Relaxed structures from a DFT study of SiH3(NiPr2) adsorbed on bare InP(110)

They can include metastable forms and reference structures, such as a clean host or a free molecule. Learned potentials proposed many of the starting structures, and made any amorphous part.

A slab (C6H17In30NP30Si), relaxed in r2SCAN+rVV10 with the first 24 atoms held:
85
Lattice="12.4857 0 0 0 11.7716 0 0 0 30" pbc="T T F"
P 2.082 1.655 5
P 6.243 1.657 5.001
P 10.404 1.655 5
P 2.081 7.543 5.002
P 6.243 7.545 5.001
P 10.405 7.543 5.002
In 0 0.414 5.651
In 4.163 0.413 5.651
In 8.323 0.413 5.651
In 0 6.3 5.651
In 4.162 6.301 5.651
In 8.323 6.301 5.651
In 2.083 2.927 7.23
In 6.243 2.928 7.231
In 10.403 2.927 7.23
In 2.08 8.813 7.234
In 6.243 8.815 7.232
In 10.406 8.813 7.234
P 0 4.403 7.308
P 4.162 4.407 7.311
P 8.323 4.407 7.311
P 0 10.293 7.313
P 4.161 10.292 7.313
P 8.325 10.292 7.313
P 2.082 1.465 9.354
P 6.236 1.472 9.366
P 10.402 1.473 9.374
In 0 5.925 9.37
In 4.161 5.928 9.365
In 8.322 5.924 9.372
P 2.084 7.428 9.414
P 6.238 7.427 9.407
P 10.403 7.419 9.399
In 8.316 11.754 9.405
In 12.484 11.752 9.403
In 4.161 11.735 9.451
P 4.154 4.369 11.379
P 8.329 4.375 11.393
P 12.478 4.384 11.398
In 2.077 2.908 11.461
In 6.237 2.914 11.483
In 10.407 2.911 11.502
P 0.008 10.282 11.508
P 8.301 10.294 11.517
In 2.119 8.829 11.604
In 6.196 8.825 11.593
In 10.394 8.822 11.574
P 4.161 10.381 11.632
In 0.005 0.446 13.121
In 8.324 0.468 13.127
In 4.151 6.193 13.08
In 8.336 6.223 13.074
In 12.439 6.227 13.09
In 4.176 0.44 13.496
P 2.031 1.776 13.722
P 6.238 7.4 13.742
P 10.413 1.691 13.769
P 6.297 1.794 13.754
P 2.061 7.399 13.757
P 10.386 7.489 13.776
H 4.151 9.238 14.451
H 6.264 10.479 14.568
H 1.999 10.228 15.148
Si 3.356 9.797 15.555
C 6.396 10.372 15.647
H 6.171 9.332 15.893
H 7.451 10.537 15.88
N 4.134 11.353 15.949
H 2.385 0.679 15.952
H 4.282 2.293 15.986
H 5.935 0.586 16.265
C 5.546 11.35 16.441
C 3.205 0.528 16.661
H 3.298 8.845 16.692
C 3.828 1.896 16.895
H 3.041 2.587 17.201
H 4.585 1.884 17.68
H 2.077 10.78 17.757
C 5.694 11.021 17.928
C 2.56 11.744 17.932
H 5.205 10.076 18.172
H 6.755 10.918 18.161
H 1.78 0.667 18.251
H 5.291 0.026 18.573
H 3.259 11.626 18.758

A slab (C6H17In30NP30Si), relaxed in r2SCAN+rVV10 with the first 24 atoms held:
85
Lattice="12.4857 0 0 0 11.7716 0 0 0 30" pbc="T T F"
P 2.082 1.655 5
P 6.243 1.657 5.001
P 10.404 1.655 5
P 2.081 7.543 5.002
P 6.243 7.545 5.001
P 10.405 7.543 5.002
In 0 0.414 5.651
In 4.163 0.413 5.651
In 8.323 0.413 5.651
In 0 6.3 5.651
In 4.162 6.301 5.651
In 8.323 6.301 5.651
In 2.083 2.927 7.23
In 6.243 2.928 7.231
In 10.403 2.927 7.23
In 2.08 8.813 7.234
In 6.243 8.815 7.232
In 10.406 8.813 7.234
P 0 4.403 7.308
P 4.162 4.407 7.311
P 8.323 4.407 7.311
P 0 10.293 7.313
P 4.161 10.292 7.313
P 8.325 10.292 7.313
In 0.007 0.014 9.387
In 4.164 0.006 9.394
In 8.32 0.013 9.387
P 2.087 1.512 9.394
P 6.241 1.511 9.39
P 10.407 1.505 9.386
In 0.003 5.892 9.39
In 4.164 5.894 9.393
In 8.322 5.897 9.394
P 2.083 7.392 9.393
P 6.242 7.395 9.393
P 10.406 7.388 9.38
In 2.082 2.937 11.549
In 6.254 2.938 11.541
In 10.401 2.938 11.529
P 0.001 4.412 11.475
P 4.167 4.41 11.48
P 8.327 4.418 11.467
In 10.395 8.807 11.528
P 0.002 10.279 11.451
P 4.174 10.284 11.472
P 8.318 10.289 11.459
In 2.089 8.811 11.551
In 6.253 8.79 11.568
In 0.012 0.4 13.101
In 4.164 0.413 13.12
In 8.316 0.408 13.115
In 0.007 6.307 13.141
In 4.176 6.303 13.147
In 8.337 6.205 13.261
P 10.412 1.634 13.745
P 10.412 7.563 13.743
P 2.08 1.649 13.779
P 6.243 1.66 13.776
P 2.091 7.544 13.788
P 6.257 7.534 13.801
H 8.43 4.831 14.912
H 11.467 4.672 14.979
H 0.419 3.882 15.657
C 12.026 4.484 15.904
H 8.394 2.717 16.016
Si 8.472 4.162 16.304
H 12.36 5.439 16.317
H 10.769 2.834 16.352
H 9.828 7.149 16.437
C 11.105 3.737 16.874
H 7.261 4.687 16.974
N 9.887 4.505 17.184
H 8.322 6.829 17.317
C 9.405 6.94 17.421
H 0.212 2.658 17.837
C 10.036 5.698 18.041
C 11.855 3.289 18.124
H 11.11 5.89 18.128
H 9.578 7.811 18.056
H 12.255 4.134 18.688
H 11.2 2.714 18.78
H 8.404 5.253 19.387
C 9.479 5.439 19.439
H 9.951 4.569 19.896
H 9.642 6.303 20.087

A slab (C6H17In30NP30Si), relaxed in r2SCAN+rVV10 with the first 24 atoms held:
85
Lattice="12.4857 0 0 0 11.7716 0 0 0 30" pbc="T T F"
P 2.082 1.655 5
P 6.243 1.657 5.001
P 10.404 1.655 5
P 2.081 7.543 5.002
P 6.243 7.545 5.001
P 10.405 7.543 5.002
In 0 0.414 5.651
In 4.163 0.413 5.651
In 8.323 0.413 5.651
In 0 6.3 5.651
In 4.162 6.301 5.651
In 8.323 6.301 5.651
In 2.083 2.927 7.23
In 6.243 2.928 7.231
In 10.403 2.927 7.23
In 2.08 8.813 7.234
In 6.243 8.815 7.232
In 10.406 8.813 7.234
P 0 4.403 7.308
P 4.162 4.407 7.311
P 8.323 4.407 7.311
P 0 10.293 7.313
P 4.161 10.292 7.313
P 8.325 10.292 7.313
In 4.168 0.013 9.386
In 8.324 0.01 9.392
In 12.482 0.012 9.388
P 2.082 1.504 9.382
P 6.246 1.514 9.393
P 10.403 1.512 9.393
In -0.001 5.893 9.392
In 4.165 5.896 9.391
In 8.326 5.892 9.393
P 2.082 7.389 9.384
P 6.247 7.393 9.392
P 10.404 7.391 9.391
In 2.079 2.932 11.526
P 0.004 4.413 11.467
P 4.162 4.408 11.472
P 8.329 4.407 11.479
In 2.079 8.806 11.537
P 4.166 10.281 11.452
P 8.33 10.292 11.471
P 12.482 10.282 11.456
In 6.245 2.935 11.55
In 10.415 2.933 11.551
In 6.25 8.811 11.55
In 10.406 8.799 11.554
In 4.179 0.401 13.102
In 8.331 0.417 13.127
In 12.48 0.399 13.111
In 4.155 6.297 13.141
In 8.33 6.304 13.14
In 0 6.226 13.229
P 2.088 1.629 13.737
P 6.244 1.654 13.782
P 10.415 1.655 13.787
P 6.242 7.539 13.784
P 10.406 7.547 13.785
P 2.082 7.559 13.757
H 3.052 4.284 15.025
H 0.006 4.958 14.981
H 4.553 5.016 15.683
C 3.621 4.496 15.936
H 1.119 2.184 16.287
H 3.909 3.53 16.358
H 2.563 6.282 16.408
H 0.165 6.829 16.448
Si 0.114 5.351 16.47
C 2.796 5.335 16.912
H 11.347 4.837 17.064
H 12.156 2.573 17.232
N 1.496 4.714 17.224
C 0.737 2.341 17.297
H 0.834 1.407 17.853
H 4.508 6.204 17.894
C 1.504 3.457 17.998
H 2.55 3.143 18.066
C 3.592 5.677 18.167
H 3.88 4.779 18.718
H 3.01 6.317 18.831
C 0.978 3.684 19.413
H 12.417 3.996 19.38
H 1.547 4.459 19.926
H 1.035 2.764 19.999
